Relaxed structures from a DFT study of Sn on In's site next to Zn on Ga's site in InGaZnO4 (P2/m)

They can include metastable forms and reference structures, such as a clean host or a free molecule. Learned potentials proposed many of the starting structures, and made any amorphous part.

A periodic cell (Ga23In23O96SnZn25, charge +1, net moment 1 μB), relaxed in HSE06:
168
Lattice="-9.4983 3.2922 -8.6329 -2.0037 -9.8765 8.6329 -7.7547 6.5843 8.6329" pbc="T T T"
O -11.459 4.942 -5.461
O -8.597 3.29 -5.316
In -10.509 -0.004 -4.323
In -7.625 1.648 -4.313
In -10.509 3.299 -4.338
O -6.653 0.004 -3.279
O -12.416 3.294 -3.339
O -9.565 -1.653 -3.207
O -9.575 1.651 -3.184
Zn -12.477 3.311 -1.359
Ga -9.567 -1.664 -1.268
Zn -6.643 -0.102 -1.275
Zn -12.471 -0.004 -1.35
Ga -9.686 1.652 -1.253
Zn -6.649 3.389 -1.273
Ga -9.57 4.965 -1.281
Zn -12.448 6.592 -1.34
O -7.745 1.644 -1.17
Ga -3.788 1.638 -1.248
Ga -15.3 8.234 -1.231
O -10.505 -0.037 -1.079
O -4.672 -0.023 -1.09
O -10.511 3.341 -1.081
O -10.467 -3.302 -1.037
O -7.735 -1.697 -0.97
O -13.456 1.654 -0.922
O -13.462 4.948 -0.918
O -9.537 1.653 0.747
O -9.541 -4.942 0.932
O -3.787 -1.658 0.92
O -9.538 -1.633 0.939
O -6.76 -0.046 0.919
O -3.8 1.638 0.912
O -6.764 3.34 0.925
O -15.295 4.939 0.926
O -9.544 4.94 0.936
O -15.291 8.225 0.93
O -12.542 -3.292 1.04
O -1.039 -0.003 1.044
O -6.797 -3.296 1.055
O -12.524 0.005 1.064
O -12.529 3.298 1.079
O -12.541 6.59 1.05
Ga -13.445 -1.643 1.231
Ga -7.695 -1.641 1.241
Ga -1.949 -1.645 1.244
Ga -13.439 1.649 1.241
Ga -13.447 4.944 1.244
Zn -10.562 -6.585 1.324
Ga -7.703 -4.944 1.251
Zn -10.559 -3.29 1.304
Zn -4.818 -3.29 1.324
Zn -10.538 0.024 1.272
Zn -4.817 -0.011 1.315
Zn -10.54 3.28 1.27
Zn -16.308 6.585 1.345
Zn -7.671 1.646 1.374
O -7.709 -4.945 3.203
O -13.443 -1.636 3.182
O -7.703 -1.605 3.203
O -1.952 -1.647 3.186
O -13.432 1.644 3.2
O -13.451 4.945 3.198
O -7.705 4.899 3.205
O -13.458 8.232 3.205
O -10.6 -3.278 3.298
O -4.863 -3.29 3.307
O -4.887 0.007 3.304
O -10.539 0.108 3.304
O -7.796 1.646 3.342
O -10.537 3.186 3.302
O -16.351 3.291 3.32
O -4.881 3.288 3.307
O -16.351 6.585 3.328
O -10.606 6.572 3.308
In -6.758 -6.584 4.339
In -9.632 -4.935 4.321
In -3.884 -4.94 4.315
In -12.509 -3.289 4.288
In -6.755 -3.292 4.309
In -15.381 -1.646 4.305
In -9.627 -1.646 4.293
In -3.887 -1.643 4.295
In -12.505 -0.001 4.297
In -15.383 1.642 4.32
In -3.882 1.65 4.291
In -12.503 3.294 4.286
In -15.381 4.936 4.338
In -9.625 4.94 4.297
In -12.506 6.587 4.326
In -6.749 -0.004 4.376
Sn -9.625 1.646 4.358
In -6.748 3.296 4.373
O -2.904 -6.586 5.32
O -14.408 -3.29 5.302
O -8.651 -3.272 5.309
O -2.915 -3.285 5.303
O -14.394 0 5.312
O -8.721 0.061 5.343
O -8.72 3.229 5.342
O -14.384 3.28 5.312
O -5.798 -8.237 5.436
O -8.665 -6.587 5.356
O -11.57 -4.925 5.411
O -5.807 -4.927 5.443
O -11.541 -1.622 5.405
O -17.308 1.642 5.442
O -11.447 1.646 5.421
O -11.536 4.903 5.406
O -5.812 -1.647 5.453
O -5.8 1.646 5.458
Zn -2.944 -6.586 7.307
Zn -8.694 -3.272 7.3
Zn -14.446 -0.006 7.305
Zn -14.445 3.262 7.301
Zn -8.687 6.583 7.306
Ga -5.798 -4.932 7.39
Ga -11.554 -1.633 7.37
Ga -5.804 -1.648 7.405
Zn -8.695 0 7.364
Ga -17.306 1.64 7.39
Ga -11.543 1.643 7.422
Ga -5.806 1.649 7.411
Zn -8.69 3.29 7.362
Ga -11.534 4.917 7.369
O -12.461 0.011 7.549
O -6.685 -6.584 7.562
O -12.473 -3.269 7.568
O -6.719 -3.291 7.599
O -18.216 -0.002 7.593
O -6.719 -0.001 7.577
O -12.459 3.279 7.559
O -6.718 3.296 7.572
O -3.952 -8.235 7.701
O -9.745 -4.891 7.66
O -3.959 -4.935 7.706
O -15.463 -1.646 7.7
O -9.719 -1.64 7.695
O -15.465 1.633 7.702
O -9.707 1.647 7.727
O -9.702 4.935 7.693
O -5.789 -4.938 9.563
O -11.552 -1.636 9.554
O -5.786 -1.644 9.567
O -11.553 1.643 9.557
O -8.803 -3.292 9.687
O -14.544 -0.002 9.68
O -8.792 -0.006 9.679
O -8.789 3.292 9.68
Ga -3.957 -8.231 9.858
Zn -6.822 -6.584 9.948
Ga -9.703 -4.943 9.875
Zn -12.565 -3.286 9.947
Ga -9.713 -1.65 9.882
Ga -15.453 -1.645 9.888
Ga -9.706 1.644 9.887
Zn -6.817 -3.296 9.951
Zn -12.572 -0.002 9.974
Zn -6.81 -0.003 9.974
O -9.712 -1.652 11.826
O -9.712 1.643 11.821
O -6.858 -3.295 11.943
O -12.616 -0.002 11.954
In -8.756 -3.294 12.945
In -8.761 -0.007 12.945
In -11.634 -1.65 12.95
O -10.655 -3.309 13.947
O -7.813 -4.937 14.08

A periodic cell (Ga23In23O96SnZn25), relaxed in HSE06:
168
Lattice="-9.4983 3.2922 -8.6329 -2.0037 -9.8765 8.6329 -7.7547 6.5843 8.6329" pbc="T T T"
O -11.452 4.934 -5.454
O -8.595 3.28 -5.304
In -10.506 0.003 -4.308
In -10.505 3.289 -4.316
In -7.634 1.647 -4.224
O -6.636 -0.027 -3.297
O -12.415 3.295 -3.325
O -9.562 -1.664 -3.212
O -9.6 1.648 -3.192
Ga -9.559 -1.659 -1.269
Zn -12.441 -0.002 -1.338
Zn -6.699 -0.01 -1.265
Zn -12.443 3.298 -1.339
Zn -6.702 3.3 -1.263
Ga -9.56 4.955 -1.276
Zn -12.445 6.587 -1.331
Ga -9.565 1.648 -1.209
Ga -3.8 1.641 -1.246
Ga -15.301 8.23 -1.237
O -10.477 -0.034 -1.086
O -4.687 -0.013 -1.084
O -7.718 1.644 -1.082
O -10.479 3.332 -1.085
O -10.466 -3.303 -1.038
O -7.731 -1.684 -0.967
O -13.455 1.648 -0.923
O -13.463 4.94 -0.925
O -9.631 1.649 0.82
O -9.543 -4.951 0.931
O -3.784 -1.661 0.912
O -3.796 1.638 0.922
O -15.298 4.945 0.928
O -15.292 8.226 0.919
O -12.542 -3.295 1.045
O -6.794 -3.304 1.046
O -9.539 -1.645 0.95
O -6.744 -0.083 0.983
O -1.036 -0.005 1.038
O -6.748 3.374 0.992
O -9.546 4.946 0.954
O -12.545 6.591 1.046
O -12.534 -0.005 1.065
O -12.54 3.299 1.066
Ga -7.703 -4.945 1.248
Ga -13.448 -1.648 1.233
Ga -7.693 -1.648 1.24
Ga -1.95 -1.646 1.248
Ga -13.437 1.645 1.238
Zn -7.699 1.645 1.221
Ga -13.452 4.942 1.24
Zn -10.56 -6.593 1.347
Zn -10.557 -3.295 1.307
Zn -4.819 -3.287 1.325
Zn -10.548 0.012 1.282
Zn -4.819 -0.013 1.312
Zn -10.551 3.285 1.281
Zn -16.306 6.59 1.36
O -7.702 -4.935 3.193
O -13.443 -1.641 3.188
O -7.711 -1.627 3.212
O -1.962 -1.646 3.184
O -13.428 1.641 3.199
O -13.443 4.932 3.188
O -7.714 4.922 3.217
O -13.464 8.233 3.209
O -10.599 -3.282 3.301
O -4.862 -3.287 3.308
O -4.868 0.005 3.309
O -10.551 0.089 3.322
O -7.803 1.645 3.302
O -10.55 3.201 3.319
O -16.349 3.289 3.313
O -4.861 3.286 3.315
O -16.349 6.592 3.336
O -10.608 6.578 3.31
In -6.761 -6.582 4.335
In -9.628 -4.939 4.319
In -3.884 -4.937 4.318
In -12.506 -3.295 4.292
In -6.755 -3.291 4.316
In -15.382 -1.651 4.314
In -9.627 -1.651 4.304
In -3.885 -1.642 4.306
In -12.504 -0.004 4.304
In -6.754 0.003 4.325
In -15.381 1.641 4.315
Sn -9.615 1.646 4.329
In -3.878 1.646 4.303
In -12.503 3.293 4.297
In -6.754 3.288 4.326
In -15.377 4.936 4.331
In -9.628 4.944 4.308
In -12.51 6.587 4.324
O -8.646 -6.558 5.339
O -2.903 -6.584 5.32
O -14.401 -3.292 5.311
O -8.653 -3.275 5.317
O -2.919 -3.289 5.309
O -14.393 0 5.314
O -8.714 0.065 5.335
O -8.714 3.225 5.333
O -14.386 3.272 5.311
O -5.796 -8.233 5.435
O -11.564 -4.919 5.414
O -5.803 -4.926 5.442
O -11.544 -1.629 5.414
O -5.817 -1.638 5.448
O -17.307 1.643 5.439
O -11.441 1.644 5.421
O -5.808 1.643 5.445
O -11.538 4.909 5.412
Zn -2.945 -6.584 7.308
Zn -8.695 -3.289 7.307
Zn -14.448 -0.005 7.309
Zn -8.692 0 7.349
Zn -14.448 3.28 7.303
Zn -8.689 3.291 7.35
Zn -8.691 6.585 7.316
Ga -5.804 -4.941 7.391
Ga -11.552 -1.636 7.374
Ga -5.801 -1.649 7.395
Ga -17.307 1.639 7.39
Ga -11.539 1.647 7.414
Ga -5.806 1.648 7.394
Ga -11.547 4.93 7.376
O -6.697 -6.586 7.567
O -12.468 -3.274 7.578
O -6.716 -3.291 7.597
O -18.216 -0.004 7.581
O -12.459 0.012 7.551
O -6.717 -0.002 7.587
O -12.459 3.28 7.553
O -6.718 3.292 7.57
O -3.958 -8.232 7.703
O -9.739 -4.904 7.675
O -3.96 -4.935 7.704
O -15.464 -1.647 7.689
O -9.715 -1.64 7.692
O -15.466 1.636 7.699
O -9.704 1.646 7.729
O -9.707 4.934 7.686
O -5.788 -4.937 9.564
O -11.55 -1.632 9.555
O -5.786 -1.646 9.571
O -11.552 1.646 9.557
O -8.801 -3.28 9.69
O -14.545 -0.007 9.674
O -8.793 -0.002 9.682
O -8.786 3.294 9.677
Ga -3.958 -8.234 9.865
Zn -6.825 -6.584 9.948
Ga -9.702 -4.936 9.876
Zn -12.566 -3.286 9.949
Ga -15.46 -1.647 9.904
Ga -9.711 -1.645 9.886
Ga -9.704 1.649 9.887
Zn -6.817 -3.297 9.952
Zn -12.572 0.002 9.972
Zn -6.807 -0.001 9.963
O -9.713 -1.648 11.83
O -9.712 1.648 11.821
O -6.858 -3.297 11.946
O -12.615 0.003 11.951
In -8.76 -0.003 12.943
In -8.758 -3.294 12.954
In -11.638 -1.646 12.955
O -10.66 -3.3 13.956
O -7.818 -4.947 14.074

A periodic cell (Ga23In23O96SnZn25, charge +1, net moment 1 μB), relaxed in DD-r2SCAN (24.7% exact exchange):
168
Lattice="-9.4467 3.2725 -8.5453 -1.9887 -9.8174 8.5453 -7.7065 6.545 8.5453" pbc="T T T"
O -11.393 4.912 -5.405
O -8.548 3.271 -5.265
In -10.447 -0.004 -4.275
In -7.58 1.638 -4.275
In -10.448 3.279 -4.29
O -12.345 3.273 -3.299
O -9.509 -1.644 -3.169
O -6.614 0.005 -3.243
O -9.515 1.641 -3.147
Zn -6.597 -0.106 -1.258
Zn -12.396 -0.004 -1.325
Zn -12.403 3.29 -1.334
Zn -6.602 3.374 -1.256
Ga -9.516 4.934 -1.258
Zn -12.373 6.551 -1.315
Ga -9.513 -1.654 -1.246
Ga -9.633 1.642 -1.232
O -7.694 1.634 -1.175
Ga -3.766 1.628 -1.229
Ga -15.212 8.185 -1.209
O -10.443 -0.037 -1.065
O -4.641 -0.022 -1.073
O -10.449 3.32 -1.068
O -10.405 -3.283 -1.021
O -7.691 -1.687 -0.959
O -13.378 1.643 -0.909
O -13.383 4.917 -0.905
O -9.475 1.642 0.743
O -9.483 -4.911 0.925
O -9.482 -1.621 0.932
O -3.762 -1.646 0.914
O -6.723 -0.041 0.905
O -3.774 1.628 0.907
O -6.726 3.315 0.911
O -15.203 4.907 0.92
O -9.487 4.907 0.929
O -15.2 8.176 0.925
O -12.468 -3.272 1.029
O -6.757 -3.274 1.042
O -1.031 -0.002 1.032
O -12.466 6.549 1.038
O -12.449 0.004 1.053
O -12.453 3.277 1.068
Ga -7.655 -4.913 1.234
Ga -13.363 -1.633 1.217
Ga -7.649 -1.629 1.223
Ga -1.934 -1.634 1.228
Ga -13.357 1.638 1.227
Ga -13.365 4.914 1.228
Zn -10.501 -6.545 1.304
Zn -10.498 -3.27 1.286
Zn -4.79 -3.27 1.302
Zn -10.475 0.027 1.26
Zn -4.79 -0.01 1.296
Zn -10.477 3.256 1.257
Zn -16.213 6.545 1.324
Zn -7.625 1.636 1.371
O -7.66 -4.915 3.168
O -13.362 -1.627 3.151
O -7.654 -1.593 3.169
O -1.936 -1.637 3.154
O -13.351 1.633 3.168
O -13.37 4.914 3.164
O -7.657 4.866 3.171
O -13.375 8.183 3.169
O -10.536 -3.258 3.264
O -4.831 -3.271 3.27
O -4.858 0.007 3.27
O -10.475 0.109 3.274
O -7.748 1.635 3.318
O -10.472 3.164 3.271
O -16.252 3.271 3.286
O -4.852 3.268 3.273
O -16.254 6.544 3.291
O -10.541 6.532 3.272
In -12.433 -3.27 4.249
In -3.857 1.639 4.249
In -12.428 3.274 4.245
In -6.715 -6.545 4.296
In -9.573 -4.906 4.279
In -3.858 -4.911 4.272
In -6.712 -3.272 4.265
In -15.289 -1.637 4.263
In -9.568 -1.636 4.252
In -3.861 -1.634 4.251
In -12.429 -0.002 4.258
In -6.707 -0.005 4.339
In -15.291 1.632 4.28
Sn -9.566 1.636 4.323
In -6.706 3.276 4.336
In -15.289 4.906 4.297
In -9.566 4.909 4.256
In -12.43 6.547 4.284
O -8.61 -6.548 5.304
O -2.884 -6.547 5.271
O -14.321 -3.271 5.255
O -8.596 -3.252 5.261
O -2.895 -3.265 5.255
O -14.307 -0.001 5.265
O -8.669 0.059 5.298
O -8.667 3.211 5.297
O -14.297 3.26 5.265
O -5.761 -8.189 5.385
O -11.499 -4.896 5.362
O -5.769 -4.897 5.392
O -11.471 -1.614 5.358
O -5.774 -1.64 5.403
O -17.205 1.631 5.391
O -11.38 1.636 5.374
O -5.761 1.635 5.411
O -11.466 4.873 5.357
Zn -2.921 -6.546 7.242
Zn -8.637 -3.253 7.236
Zn -14.356 -0.006 7.242
Zn -14.355 3.243 7.239
Zn -8.63 6.544 7.242
Ga -5.76 -4.903 7.322
Ga -11.485 -1.624 7.304
Ga -5.767 -1.64 7.339
Zn -8.638 -0.002 7.3
Ga -17.203 1.63 7.323
Ga -5.769 1.638 7.346
Zn -8.633 3.27 7.299
Ga -11.464 4.887 7.303
Ga -11.474 1.633 7.354
O -6.638 -6.545 7.491
O -12.396 -3.251 7.499
O -6.675 -3.273 7.529
O -18.106 -0.002 7.523
O -12.385 0.01 7.48
O -6.674 -0.003 7.505
O -12.382 3.26 7.491
O -6.673 3.276 7.501
O -3.926 -8.185 7.624
O -9.686 -4.863 7.584
O -3.933 -4.906 7.631
O -15.371 -1.637 7.625
O -9.659 -1.632 7.621
O -15.373 1.623 7.626
O -9.648 1.636 7.649
O -9.642 4.906 7.617
O -5.749 -4.91 9.47
O -11.479 -1.627 9.46
O -5.746 -1.636 9.474
O -11.479 1.633 9.464
O -8.748 -3.275 9.588
O -14.454 -0.002 9.578
O -8.736 -0.007 9.58
O -8.733 3.272 9.58
Ga -3.927 -8.182 9.756
Zn -6.779 -6.547 9.842
Ga -9.642 -4.917 9.77
Zn -12.489 -3.268 9.839
Zn -6.774 -3.278 9.844
Ga -15.356 -1.635 9.781
Ga -9.65 -1.642 9.777
Ga -9.642 1.634 9.784
Zn -12.496 -0.002 9.865
Zn -6.766 -0.004 9.867
O -9.649 -1.643 11.705
O -9.648 1.633 11.701
O -6.812 -3.275 11.821
O -12.536 -0.002 11.83
In -8.699 -3.275 12.814
In -11.56 -1.64 12.82
In -8.704 -0.007 12.816
O -10.586 -3.291 13.811
O -7.761 -4.906 13.944

A periodic cell (Ga23In23O96SnZn25), relaxed in DD-r2SCAN (24.7% exact exchange):
168
Lattice="-9.4467 3.2725 -8.5453 -1.9887 -9.8174 8.5453 -7.7065 6.545 8.5453" pbc="T T T"
O -11.387 4.904 -5.4
O -8.546 3.26 -5.252
In -10.446 0.003 -4.264
In -10.445 3.27 -4.271
In -7.591 1.637 -4.178
O -6.597 -0.028 -3.259
O -12.344 3.275 -3.286
O -9.508 -1.654 -3.175
O -9.547 1.638 -3.156
Zn -12.367 -0.002 -1.315
Zn -12.369 3.278 -1.316
Ga -9.507 4.925 -1.254
Zn -12.371 6.548 -1.307
Ga -9.506 -1.649 -1.248
Zn -6.658 -0.009 -1.246
Ga -9.511 1.638 -1.193
Ga -3.779 1.632 -1.228
Zn -6.66 3.28 -1.243
Ga -15.214 8.181 -1.219
O -10.416 -0.033 -1.07
O -4.659 -0.012 -1.069
O -7.675 1.635 -1.072
O -10.418 3.311 -1.069
O -10.405 -3.283 -1.023
O -7.687 -1.674 -0.956
O -13.378 1.638 -0.913
O -13.387 4.91 -0.916
O -9.573 1.639 0.818
O -9.486 -4.921 0.923
O -3.76 -1.65 0.903
O -9.483 -1.636 0.941
O -3.771 1.628 0.914
O -15.208 4.916 0.92
O -9.489 4.917 0.944
O -15.202 8.177 0.91
O -12.469 -3.275 1.031
O -6.754 -3.284 1.032
O -6.703 -0.082 0.973
O -1.028 -0.005 1.024
O -6.707 3.354 0.982
O -12.472 6.552 1.032
O -12.461 -0.004 1.051
O -12.466 3.279 1.051
Ga -7.656 -4.915 1.23
Ga -13.368 -1.638 1.216
Ga -7.647 -1.639 1.222
Ga -1.935 -1.636 1.23
Ga -13.357 1.635 1.221
Zn -7.651 1.635 1.206
Ga -13.372 4.913 1.223
Zn -10.499 -6.554 1.326
Zn -10.497 -3.276 1.287
Zn -4.792 -3.267 1.303
Zn -10.488 0.01 1.265
Zn -4.79 -0.012 1.292
Zn -10.491 3.267 1.263
Zn -16.212 6.551 1.339
O -1.948 -1.636 3.149
O -7.655 -4.905 3.157
O -13.363 -1.631 3.153
O -7.664 -1.618 3.176
O -13.348 1.631 3.164
O -13.363 4.903 3.153
O -7.668 4.894 3.181
O -13.385 8.184 3.174
O -10.536 -3.262 3.265
O -4.832 -3.267 3.271
O -4.836 0.005 3.272
O -10.488 0.089 3.286
O -7.756 1.636 3.264
O -10.487 3.182 3.283
O -16.252 3.27 3.276
O -4.83 3.267 3.278
O -10.545 6.539 3.272
O -16.252 6.554 3.301
In -6.719 -6.543 4.291
In -9.57 -4.909 4.277
In -3.859 -4.907 4.274
In -12.432 -3.275 4.251
In -6.714 -3.272 4.272
In -15.29 -1.64 4.271
In -9.569 -1.641 4.261
In -3.86 -1.632 4.263
In -12.429 -0.004 4.261
In -6.713 0.003 4.279
In -15.29 1.632 4.271
Sn -9.558 1.636 4.283
In -3.853 1.636 4.261
In -12.428 3.274 4.254
In -6.712 3.269 4.28
In -15.286 4.907 4.288
In -9.57 4.915 4.264
In -12.435 6.548 4.281
O -8.592 -6.517 5.29
O -2.884 -6.544 5.269
O -14.315 -3.272 5.262
O -8.6 -3.255 5.268
O -2.9 -3.269 5.26
O -14.307 0.001 5.265
O -8.661 0.067 5.282
O -8.661 3.205 5.28
O -14.3 3.252 5.262
O -5.76 -8.184 5.383
O -11.495 -4.889 5.364
O -5.767 -4.896 5.39
O -11.475 -1.619 5.364
O -5.781 -1.628 5.395
O -17.204 1.633 5.387
O -11.372 1.634 5.368
O -5.774 1.634 5.393
O -11.469 4.88 5.361
Zn -2.923 -6.544 7.242
Zn -8.639 -3.27 7.242
Zn -14.359 -0.005 7.244
Zn -14.359 3.261 7.239
Zn -8.635 6.546 7.25
Ga -5.768 -4.911 7.322
Ga -11.484 -1.627 7.307
Ga -5.765 -1.639 7.326
Zn -8.636 0.001 7.28
Ga -17.205 1.629 7.32
Ga -11.47 1.637 7.342
Ga -5.771 1.638 7.325
Zn -8.633 3.272 7.28
Ga -11.479 4.901 7.307
O -6.654 -6.547 7.494
O -12.392 -3.254 7.506
O -6.672 -3.271 7.524
O -18.107 -0.004 7.508
O -12.383 0.013 7.479
O -6.674 -0.002 7.514
O -12.383 3.26 7.481
O -6.676 3.272 7.496
O -3.933 -8.182 7.623
O -9.68 -4.874 7.598
O -3.935 -4.905 7.626
O -15.372 -1.637 7.611
O -9.656 -1.629 7.614
O -15.374 1.626 7.621
O -9.645 1.636 7.648
O -9.648 4.904 7.608
O -5.749 -4.908 9.469
O -11.478 -1.621 9.458
O -5.746 -1.636 9.476
O -11.478 1.637 9.461
O -8.746 -3.26 9.588
O -14.457 -0.007 9.572
O -8.738 -0.002 9.581
O -8.73 3.275 9.577
Ga -3.928 -8.185 9.761
Zn -6.78 -6.546 9.84
Ga -9.641 -4.906 9.77
Zn -12.491 -3.264 9.839
Zn -6.775 -3.278 9.843
Ga -15.365 -1.636 9.797
Ga -9.649 -1.634 9.778
Ga -9.641 1.639 9.781
Zn -12.496 0.004 9.861
Zn -6.765 -0.001 9.854
O -9.652 -1.638 11.706
O -9.65 1.638 11.699
O -6.813 -3.277 11.822
O -12.536 0.003 11.826
In -8.702 -3.274 12.822
In -11.564 -1.636 12.823
In -8.703 -0.003 12.811
O -10.592 -3.281 13.817
O -7.768 -4.917 13.933

A periodic cell (Ga23In23O96SnZn25), relaxed in r2SCAN:
168
Lattice="-9.5138 3.2959 -8.5977 -2.0024 -9.8877 8.5977 -7.7605 6.5918 8.5977" pbc="T T T"
O -11.468 4.94 -5.436
O -8.606 3.283 -5.292
In -10.52 0.003 -4.291
In -10.519 3.294 -4.298
In -7.644 1.649 -4.206
O -6.644 -0.028 -3.271
O -12.431 3.298 -3.299
O -9.574 -1.665 -3.191
O -9.613 1.65 -3.173
Zn -12.454 -0.002 -1.32
Zn -6.706 -0.008 -1.252
Zn -12.456 3.301 -1.321
Ga -9.575 4.961 -1.255
Zn -12.459 6.594 -1.312
Ga -9.574 -1.66 -1.25
Ga -3.807 1.643 -1.232
Ga -9.577 1.65 -1.2
Zn -6.708 3.302 -1.25
Ga -15.323 8.239 -1.223
O -10.494 -0.032 -1.072
O -4.698 -0.012 -1.071
O -7.726 1.647 -1.074
O -10.495 3.334 -1.07
O -10.484 -3.306 -1.024
O -7.738 -1.684 -0.957
O -13.469 1.65 -0.917
O -13.478 4.945 -0.919
O -9.638 1.651 0.826
O -9.556 -4.956 0.926
O -3.79 -1.662 0.906
O -9.553 -1.647 0.942
O -3.801 1.64 0.918
O -15.318 4.951 0.922
O -9.559 4.951 0.945
O -15.313 8.235 0.913
O -12.552 -3.299 1.032
O -6.795 -3.307 1.032
O -6.748 -0.078 0.974
O -1.031 -0.004 1.025
O -6.752 3.373 0.984
O -12.554 6.598 1.032
O -12.543 -0.005 1.053
O -12.548 3.302 1.053
Ga -7.708 -4.949 1.233
Ga -13.461 -1.649 1.22
Ga -7.7 -1.648 1.224
Ga -1.948 -1.648 1.233
Ga -13.45 1.647 1.225
Zn -7.703 1.647 1.212
Ga -13.465 4.947 1.226
Zn -10.573 -6.601 1.331
Zn -10.571 -3.299 1.291
Zn -4.825 -3.29 1.308
Zn -10.561 0.012 1.269
Zn -4.825 -0.011 1.297
Zn -10.563 3.289 1.267
Zn -16.326 6.598 1.344
O -7.709 -4.941 3.173
O -13.458 -1.643 3.17
O -7.718 -1.63 3.191
O -1.962 -1.648 3.165
O -13.445 1.643 3.181
O -13.459 4.939 3.17
O -7.722 4.929 3.196
O -13.481 8.243 3.189
O -10.611 -3.286 3.277
O -4.865 -3.291 3.284
O -4.87 0.005 3.285
O -10.563 0.086 3.299
O -7.807 1.647 3.276
O -10.562 3.207 3.295
O -16.367 3.293 3.289
O -4.864 3.29 3.291
O -16.366 6.601 3.314
O -10.619 6.586 3.284
In -6.766 -6.589 4.316
In -9.638 -4.944 4.302
In -3.886 -4.942 4.301
In -12.519 -3.298 4.278
In -6.761 -3.295 4.298
In -15.398 -1.652 4.297
In -9.636 -1.653 4.287
In -3.887 -1.644 4.289
In -12.517 -0.004 4.288
In -6.759 0.003 4.305
In -15.398 1.643 4.298
Sn -9.624 1.648 4.309
In -3.88 1.648 4.288
In -12.516 3.297 4.281
In -6.759 3.292 4.306
In -15.394 4.942 4.314
In -9.638 4.95 4.29
In -12.523 6.595 4.306
O -8.653 -6.564 5.329
O -2.904 -6.591 5.309
O -14.416 -3.296 5.302
O -8.661 -3.279 5.307
O -2.92 -3.292 5.299
O -14.409 0 5.305
O -8.72 0.064 5.322
O -8.721 3.231 5.32
O -14.402 3.276 5.302
O -5.801 -8.242 5.418
O -11.575 -4.925 5.401
O -5.807 -4.932 5.426
O -11.555 -1.632 5.401
O -5.82 -1.64 5.432
O -17.325 1.645 5.423
O -11.456 1.646 5.405
O -5.812 1.645 5.429
O -11.55 4.917 5.397
Zn -2.944 -6.591 7.29
Zn -8.7 -3.294 7.29
Zn -14.461 -0.005 7.292
Zn -8.697 0 7.328
Zn -14.461 3.285 7.287
Zn -8.694 3.296 7.328
Zn -8.697 6.593 7.297
Ga -5.81 -4.947 7.37
Ga -5.806 -1.651 7.375
Ga -11.566 -1.638 7.356
Ga -17.328 1.641 7.369
Ga -11.553 1.649 7.391
Ga -5.812 1.65 7.374
Ga -11.561 4.937 7.356
O -6.707 -6.594 7.544
O -12.476 0.013 7.53
O -12.476 3.284 7.532
O -6.728 3.296 7.547
O -9.744 -4.91 7.649
O -12.485 -3.277 7.558
O -6.725 -3.295 7.576
O -18.24 -0.004 7.559
O -6.727 -0.002 7.565
O -3.958 -8.24 7.673
O -3.959 -4.94 7.675
O -15.478 -1.649 7.663
O -9.72 -1.641 7.664
O -15.48 1.639 7.671
O -9.711 1.648 7.697
O -9.713 4.939 7.658
O -5.793 -4.944 9.525
O -11.561 -1.633 9.513
O -5.789 -1.648 9.53
O -11.562 1.649 9.517
O -8.802 -3.285 9.641
O -14.553 -0.007 9.625
O -8.793 -0.002 9.635
O -8.786 3.298 9.63
Ga -3.955 -8.243 9.817
Ga -9.707 -4.943 9.825
Ga -9.715 -1.647 9.834
Ga -9.708 1.651 9.838
Zn -6.829 -6.593 9.897
Zn -12.578 -3.288 9.896
Zn -6.821 -3.302 9.9
Ga -15.472 -1.648 9.851
Zn -12.583 0.004 9.919
Zn -6.811 -0.001 9.912
O -9.72 -1.65 11.775
O -9.718 1.65 11.768
O -6.86 -3.301 11.887
O -12.624 0.003 11.892
In -8.763 -3.298 12.9
In -11.645 -1.648 12.902
In -8.764 -0.003 12.89
O -10.667 -3.304 13.909
O -7.821 -4.952 14.022
